Relaxed structures from a DFT study of SiHF3 adsorbed on Si-terminated CoSi2(111)

They can include metastable forms and reference structures, such as a clean host or a free molecule. Learned potentials proposed many of the starting structures, and made any amorphous part.

A slab (Co36F3HSi73), relaxed in rev-vdW-DF2 with the first 54 atoms held:
113
Lattice="11.3475 0 0 -5.6737 9.8272 0 0 0 30" pbc="T T F"
Si 0 2.184 6
Si 3.783 2.184 6
Si 7.565 2.184 6
Si -1.891 5.46 6
Si 1.891 5.46 6
Si 5.674 5.46 6
Si -3.782 8.735 6
Si 0 8.735 6
Si 3.783 8.735 6
Co 1.891 1.092 6.772
Co 5.674 1.092 6.772
Co 9.456 1.092 6.772
Co 0 4.368 6.772
Co 3.783 4.368 6.772
Co 7.565 4.368 6.772
Co -1.891 7.643 6.772
Co 1.891 7.643 6.772
Co 5.674 7.643 6.772
Si 0 0 7.544
Si 3.783 0 7.544
Si 7.565 0 7.544
Si -1.891 3.276 7.544
Si 1.891 3.276 7.544
Si 5.674 3.276 7.544
Si -3.783 6.552 7.544
Si 0 6.552 7.544
Si 3.783 6.552 7.544
Si 1.891 1.092 9.088
Si 5.674 1.092 9.088
Si 9.456 1.092 9.088
Si 0 4.368 9.088
Si 3.783 4.368 9.088
Si 7.565 4.368 9.088
Si -1.891 7.643 9.088
Si 1.891 7.643 9.088
Si 5.674 7.643 9.088
Co 0 0 9.861
Co 3.783 0 9.861
Co 7.565 0 9.861
Co -1.891 3.276 9.861
Co 1.891 3.276 9.861
Co 5.674 3.276 9.861
Co -3.783 6.552 9.861
Co 0 6.552 9.861
Co 3.783 6.552 9.861
Si 0 2.184 10.633
Si 3.783 2.184 10.633
Si 7.565 2.184 10.633
Si -1.891 5.46 10.633
Si 1.891 5.46 10.633
Si 5.674 5.46 10.633
Si -3.782 8.735 10.633
Si 0 8.735 10.633
Si 3.783 8.735 10.633
Si -1.855 3.255 12.193
Si 1.928 3.255 12.193
Si 5.71 3.254 12.193
Si -3.746 6.531 12.193
Si 0.036 6.531 12.193
Si 3.818 6.53 12.193
Si -5.638 9.807 12.193
Si -1.855 9.807 12.193
Si 1.927 9.807 12.193
Co 0.033 2.165 12.938
Co 3.816 2.165 12.938
Co 7.597 2.165 12.938
Co -1.858 5.441 12.938
Co 1.924 5.44 12.938
Co 5.707 5.44 12.937
Co -3.749 8.717 12.937
Co 0.033 8.717 12.938
Co 3.815 8.717 12.937
Si 1.919 1.076 13.713
Si 5.701 1.076 13.715
Si 9.484 1.076 13.713
Si 0.028 4.352 13.714
Si 3.81 4.352 13.713
Si 7.593 4.351 13.713
Si -1.863 7.628 13.713
Si 1.919 7.627 13.713
Si 5.701 7.627 13.709
Si 0.029 2.168 15.255
Si 3.812 2.167 15.257
Si 7.593 2.167 15.257
Si -1.862 5.442 15.255
Si 1.919 5.442 15.255
Si 5.703 5.442 15.255
Si -3.753 8.719 15.255
Si 0.029 8.72 15.257
Si 3.81 8.719 15.255
Co 1.919 1.077 16.015
Co 5.701 1.076 16.019
Co 9.483 1.077 16.015
Co 0.027 4.352 16.017
Co 3.809 4.352 16.015
Co 7.593 4.351 16.015
Co -1.863 7.628 16.015
Co 1.918 7.628 16.015
Co 5.701 7.628 16.009
Si -1.869 3.263 16.696
Si 1.913 3.263 16.696
Si 5.696 3.265 16.698
Si -3.761 6.539 16.689
Si 0.022 6.539 16.696
Si 3.805 6.539 16.689
Si -5.652 9.814 16.689
Si -1.871 9.814 16.698
Si 1.915 9.814 16.699
F 5.688 6.143 19.845
F -4.345 8.359 19.841
F 4.426 8.39 19.843
Si 5.706 7.631 20.392
H 5.707 7.633 21.859

A slab (Co36F3HSi73), relaxed in rev-vdW-DF2 with the first 54 atoms held:
113
Lattice="11.3475 0 0 -5.6737 9.8272 0 0 0 30" pbc="T T F"
Si 0 2.184 6
Si 3.783 2.184 6
Si 7.565 2.184 6
Si -1.891 5.46 6
Si 1.891 5.46 6
Si 5.674 5.46 6
Si -3.782 8.735 6
Si 0 8.735 6
Si 3.783 8.735 6
Co 1.891 1.092 6.772
Co 5.674 1.092 6.772
Co 9.456 1.092 6.772
Co 0 4.368 6.772
Co 3.783 4.368 6.772
Co 7.565 4.368 6.772
Co -1.891 7.643 6.772
Co 1.891 7.643 6.772
Co 5.674 7.643 6.772
Si 0 0 7.544
Si 3.783 0 7.544
Si 7.565 0 7.544
Si -1.891 3.276 7.544
Si 1.891 3.276 7.544
Si 5.674 3.276 7.544
Si -3.783 6.552 7.544
Si 0 6.552 7.544
Si 3.783 6.552 7.544
Si 1.891 1.092 9.088
Si 5.674 1.092 9.088
Si 9.456 1.092 9.088
Si 0 4.368 9.088
Si 3.783 4.368 9.088
Si 7.565 4.368 9.088
Si -1.891 7.643 9.088
Si 1.891 7.643 9.088
Si 5.674 7.643 9.088
Co 0 0 9.861
Co 3.783 0 9.861
Co 7.565 0 9.861
Co -1.891 3.276 9.861
Co 1.891 3.276 9.861
Co 5.674 3.276 9.861
Co -3.783 6.552 9.861
Co 0 6.552 9.861
Co 3.783 6.552 9.861
Si 0 2.184 10.633
Si 3.783 2.184 10.633
Si 7.565 2.184 10.633
Si -1.891 5.46 10.633
Si 1.891 5.46 10.633
Si 5.674 5.46 10.633
Si -3.782 8.735 10.633
Si 0 8.735 10.633
Si 3.783 8.735 10.633
Si -1.855 3.255 12.193
Si 1.928 3.254 12.193
Si 5.71 3.255 12.193
Si -3.746 6.531 12.193
Si 0.036 6.53 12.193
Si 3.819 6.53 12.193
Si -5.637 9.808 12.193
Si -1.855 9.807 12.193
Si 1.928 9.807 12.193
Co 0.033 2.165 12.939
Co 3.816 2.165 12.939
Co 7.598 2.165 12.938
Co -1.858 5.44 12.938
Co 1.925 5.439 12.937
Co 5.707 5.44 12.938
Co -3.749 8.717 12.937
Co 0.033 8.717 12.937
Co 3.817 8.717 12.937
Si 1.919 1.076 13.715
Si 5.702 1.076 13.713
Si 9.484 1.076 13.713
Si 0.028 4.352 13.715
Si 3.811 4.352 13.715
Si 7.593 4.352 13.713
Si -1.864 7.628 13.711
Si 1.919 7.628 13.709
Si 5.702 7.628 13.711
Si 0.03 2.168 15.258
Si 3.811 2.167 15.257
Si 7.595 2.168 15.256
Si -1.862 5.442 15.256
Si 1.921 5.442 15.254
Si 5.704 5.442 15.256
Si -3.753 8.72 15.255
Si 0.029 8.72 15.255
Si 3.813 8.72 15.255
Co 1.919 1.076 16.018
Co 5.702 1.077 16.015
Co 9.484 1.077 16.015
Co 0.028 4.352 16.019
Co 3.81 4.352 16.019
Co 7.593 4.352 16.017
Co -1.865 7.628 16.012
Co 1.919 7.627 16.008
Co 5.703 7.628 16.012
Si -1.869 3.263 16.698
Si 1.914 3.263 16.7
Si 5.697 3.263 16.698
Si -3.76 6.54 16.695
Si 0.021 6.542 16.688
Si 3.807 6.541 16.687
Si -5.652 9.814 16.699
Si -1.868 9.814 16.699
Si 1.914 9.813 16.692
H 1.937 6.087 19.657
F 0.632 8.238 19.835
F 3.205 8.259 19.838
Si 1.925 7.422 20.265
F 1.924 7.311 21.846

A slab (Co36F3HSi73), relaxed in rev-vdW-DF2 with the first 54 atoms held:
113
Lattice="11.3475 0 0 -5.6737 9.8272 0 0 0 30" pbc="T T F"
Si 0 2.184 6
Si 3.783 2.184 6
Si 7.565 2.184 6
Si -1.891 5.46 6
Si 1.891 5.46 6
Si 5.674 5.46 6
Si -3.782 8.735 6
Si 0 8.735 6
Si 3.783 8.735 6
Co 1.891 1.092 6.772
Co 5.674 1.092 6.772
Co 9.456 1.092 6.772
Co 0 4.368 6.772
Co 3.783 4.368 6.772
Co 7.565 4.368 6.772
Co -1.891 7.643 6.772
Co 1.891 7.643 6.772
Co 5.674 7.643 6.772
Si 0 0 7.544
Si 3.783 0 7.544
Si 7.565 0 7.544
Si -1.891 3.276 7.544
Si 1.891 3.276 7.544
Si 5.674 3.276 7.544
Si -3.783 6.552 7.544
Si 0 6.552 7.544
Si 3.783 6.552 7.544
Si 1.891 1.092 9.088
Si 5.674 1.092 9.088
Si 9.456 1.092 9.088
Si 0 4.368 9.088
Si 3.783 4.368 9.088
Si 7.565 4.368 9.088
Si -1.891 7.643 9.088
Si 1.891 7.643 9.088
Si 5.674 7.643 9.088
Co 0 0 9.861
Co 3.783 0 9.861
Co 7.565 0 9.861
Co -1.891 3.276 9.861
Co 1.891 3.276 9.861
Co 5.674 3.276 9.861
Co -3.783 6.552 9.861
Co 0 6.552 9.861
Co 3.783 6.552 9.861
Si 0 2.184 10.633
Si 3.783 2.184 10.633
Si 7.565 2.184 10.633
Si -1.891 5.46 10.633
Si 1.891 5.46 10.633
Si 5.674 5.46 10.633
Si -3.782 8.735 10.633
Si 0 8.735 10.633
Si 3.783 8.735 10.633
Si -1.855 3.255 12.193
Si 1.928 3.255 12.193
Si 5.71 3.254 12.193
Si -3.746 6.531 12.193
Si 0.036 6.531 12.193
Si 3.818 6.531 12.193
Si -5.638 9.807 12.193
Si -1.855 9.807 12.193
Si 1.927 9.807 12.193
Co 0.033 2.165 12.938
Co 3.816 2.165 12.938
Co 7.598 2.165 12.938
Co -1.858 5.441 12.938
Co 1.924 5.441 12.938
Co 5.707 5.44 12.937
Co -3.749 8.717 12.937
Co 0.033 8.717 12.938
Co 3.815 8.717 12.937
Si 1.919 1.076 13.713
Si 5.701 1.076 13.715
Si 9.484 1.076 13.713
Si 0.028 4.352 13.714
Si 3.81 4.352 13.713
Si 7.593 4.352 13.713
Si -1.863 7.628 13.713
Si 1.919 7.628 13.713
Si 5.701 7.628 13.709
Si 0.029 2.168 15.255
Si 3.812 2.167 15.257
Si 7.593 2.167 15.257
Si -1.862 5.443 15.256
Si 1.92 5.443 15.256
Si 5.703 5.442 15.255
Si -3.753 8.72 15.255
Si 0.029 8.72 15.257
Si 3.81 8.72 15.255
Co 1.919 1.077 16.015
Co 5.701 1.077 16.019
Co 9.483 1.077 16.015
Co 0.027 4.352 16.017
Co 3.81 4.352 16.016
Co 7.593 4.352 16.015
Co -1.863 7.628 16.015
Co 1.918 7.628 16.015
Co 5.701 7.628 16.009
Si -1.869 3.263 16.696
Si 1.913 3.263 16.696
Si 5.696 3.265 16.699
Si -3.761 6.539 16.689
Si 0.022 6.539 16.696
Si 3.805 6.54 16.69
Si -5.652 9.814 16.689
Si -1.871 9.814 16.698
Si 1.915 9.814 16.699
F -4.345 8.393 19.837
F 5.704 6.168 19.858
F 4.426 8.405 19.855
Si 5.715 7.658 20.4
H 5.725 7.666 21.867

A slab (Co36F3HSi73), relaxed in rev-vdW-DF2 with the first 54 atoms held:
113
Lattice="11.3475 0 0 -5.6737 9.8272 0 0 0 30" pbc="T T F"
Si 0 2.184 6
Si 3.783 2.184 6
Si 7.565 2.184 6
Si -1.891 5.46 6
Si 1.891 5.46 6
Si 5.674 5.46 6
Si -3.782 8.735 6
Si 0 8.735 6
Si 3.783 8.735 6
Co 1.891 1.092 6.772
Co 5.674 1.092 6.772
Co 9.456 1.092 6.772
Co 0 4.368 6.772
Co 3.783 4.368 6.772
Co 7.565 4.368 6.772
Co -1.891 7.643 6.772
Co 1.891 7.643 6.772
Co 5.674 7.643 6.772
Si 0 0 7.544
Si 3.783 0 7.544
Si 7.565 0 7.544
Si -1.891 3.276 7.544
Si 1.891 3.276 7.544
Si 5.674 3.276 7.544
Si -3.783 6.552 7.544
Si 0 6.552 7.544
Si 3.783 6.552 7.544
Si 1.891 1.092 9.088
Si 5.674 1.092 9.088
Si 9.456 1.092 9.088
Si 0 4.368 9.088
Si 3.783 4.368 9.088
Si 7.565 4.368 9.088
Si -1.891 7.643 9.088
Si 1.891 7.643 9.088
Si 5.674 7.643 9.088
Co 0 0 9.861
Co 3.783 0 9.861
Co 7.565 0 9.861
Co -1.891 3.276 9.861
Co 1.891 3.276 9.861
Co 5.674 3.276 9.861
Co -3.783 6.552 9.861
Co 0 6.552 9.861
Co 3.783 6.552 9.861
Si 0 2.184 10.633
Si 3.783 2.184 10.633
Si 7.565 2.184 10.633
Si -1.891 5.46 10.633
Si 1.891 5.46 10.633
Si 5.674 5.46 10.633
Si -3.782 8.735 10.633
Si 0 8.735 10.633
Si 3.783 8.735 10.633
Si -1.855 3.256 12.193
Si 1.927 3.256 12.193
Si 5.71 3.255 12.193
Si -3.745 6.531 12.193
Si 0.036 6.532 12.193
Si 3.819 6.531 12.193
Si -5.637 9.807 12.193
Si -1.854 9.806 12.193
Si 1.927 9.807 12.193
Co 0.033 2.166 12.938
Co 3.816 2.164 12.937
Co 7.598 2.165 12.938
Co -1.858 5.441 12.939
Co 1.923 5.442 12.937
Co 5.708 5.441 12.937
Co -3.749 8.716 12.937
Co 0.033 8.717 12.939
Co 3.815 8.717 12.938
Si 1.919 1.076 13.711
Si 5.702 1.076 13.713
Si 9.484 1.077 13.713
Si 0.028 4.352 13.715
Si 3.81 4.352 13.709
Si 7.593 4.352 13.713
Si -1.863 7.628 13.715
Si 1.919 7.628 13.715
Si 5.702 7.628 13.711
Si 0.028 2.168 15.255
Si 3.813 2.167 15.255
Si 7.595 2.168 15.256
Si -1.861 5.444 15.258
Si 1.919 5.444 15.254
Si 5.704 5.444 15.255
Si -3.752 8.719 15.255
Si 0.029 8.719 15.258
Si 3.812 8.72 15.255
Co 1.919 1.076 16.012
Co 5.702 1.077 16.016
Co 9.484 1.077 16.017
Co 0.028 4.353 16.019
Co 3.81 4.353 16.008
Co 7.593 4.353 16.016
Co -1.863 7.628 16.018
Co 1.919 7.628 16.019
Co 5.703 7.63 16.012
Si -1.869 3.264 16.698
Si 1.915 3.261 16.687
Si 5.695 3.265 16.694
Si -3.762 6.539 16.699
Si 0.022 6.54 16.7
Si 3.808 6.54 16.686
Si -5.651 9.815 16.695
Si -1.869 9.817 16.699
Si 1.914 9.816 16.698
H 2.397 5.181 19.636
F 3.632 2.992 19.843
F 4.911 5.223 19.84
Si 3.55 4.521 20.26
F 3.438 4.588 21.84

A slab (Co36F3HSi73), relaxed in rev-vdW-DF2 with the first 54 atoms held:
113
Lattice="11.3475 0 0 -5.6737 9.8272 0 0 0 30" pbc="T T F"
Si 0 2.184 6
Si 3.783 2.184 6
Si 7.565 2.184 6
Si -1.891 5.46 6
Si 1.891 5.46 6
Si 5.674 5.46 6
Si -3.782 8.735 6
Si 0 8.735 6
Si 3.783 8.735 6
Co 1.891 1.092 6.772
Co 5.674 1.092 6.772
Co 9.456 1.092 6.772
Co 0 4.368 6.772
Co 3.783 4.368 6.772
Co 7.565 4.368 6.772
Co -1.891 7.643 6.772
Co 1.891 7.643 6.772
Co 5.674 7.643 6.772
Si 0 0 7.544
Si 3.783 0 7.544
Si 7.565 0 7.544
Si -1.891 3.276 7.544
Si 1.891 3.276 7.544
Si 5.674 3.276 7.544
Si -3.783 6.552 7.544
Si 0 6.552 7.544
Si 3.783 6.552 7.544
Si 1.891 1.092 9.088
Si 5.674 1.092 9.088
Si 9.456 1.092 9.088
Si 0 4.368 9.088
Si 3.783 4.368 9.088
Si 7.565 4.368 9.088
Si -1.891 7.643 9.088
Si 1.891 7.643 9.088
Si 5.674 7.643 9.088
Co 0 0 9.861
Co 3.783 0 9.861
Co 7.565 0 9.861
Co -1.891 3.276 9.861
Co 1.891 3.276 9.861
Co 5.674 3.276 9.861
Co -3.783 6.552 9.861
Co 0 6.552 9.861
Co 3.783 6.552 9.861
Si 0 2.184 10.633
Si 3.783 2.184 10.633
Si 7.565 2.184 10.633
Si -1.891 5.46 10.633
Si 1.891 5.46 10.633
Si 5.674 5.46 10.633
Si -3.782 8.735 10.633
Si 0 8.735 10.633
Si 3.783 8.735 10.633
Si -1.855 3.256 12.193
Si 1.926 3.256 12.193
Si 5.709 3.256 12.193
Si -3.747 6.531 12.193
Si 0.036 6.53 12.193
Si 3.818 6.531 12.193
Si -5.638 9.807 12.193
Si -1.856 9.806 12.193
Si 1.927 9.806 12.193
Co 0.032 2.166 12.938
Co 3.814 2.166 12.937
Co 7.598 2.166 12.937
Co -1.858 5.441 12.938
Co 1.923 5.441 12.938
Co 5.706 5.441 12.938
Co -3.75 8.716 12.938
Co 0.032 8.716 12.937
Co 3.815 8.717 12.938
Si 1.918 1.076 13.713
Si 5.701 1.076 13.709
Si 9.483 1.076 13.713
Si 0.027 4.352 13.715
Si 3.81 4.352 13.713
Si 7.592 4.352 13.713
Si -1.864 7.628 13.713
Si 1.919 7.628 13.713
Si 5.701 7.628 13.714
Si 0.028 2.168 15.257
Si 3.809 2.168 15.255
Si 7.594 2.168 15.255
Si -1.862 5.443 15.257
Si 1.919 5.443 15.257
Si 5.702 5.444 15.255
Si -3.755 8.718 15.255
Si 0.028 8.718 15.255
Si 3.811 8.719 15.256
Co 1.917 1.077 16.015
Co 5.7 1.077 16.009
Co 9.483 1.077 16.016
Co 0.027 4.352 16.019
Co 3.809 4.353 16.015
Co 7.592 4.353 16.015
Co -1.865 7.628 16.015
Co 1.918 7.628 16.015
Co 5.7 7.628 16.017
Si -1.872 3.263 16.698
Si 1.914 3.263 16.698
Si 5.695 3.263 16.688
Si -3.761 6.539 16.696
Si 0.021 6.541 16.698
Si 3.804 6.539 16.696
Si -5.652 9.815 16.696
Si -1.87 9.815 16.689
Si 1.912 9.815 16.691
F 4.313 1.793 19.822
F 6.885 1.941 19.854
F 0.053 9.466 19.865
Si 5.634 1.131 20.397
H 5.614 1.147 21.863
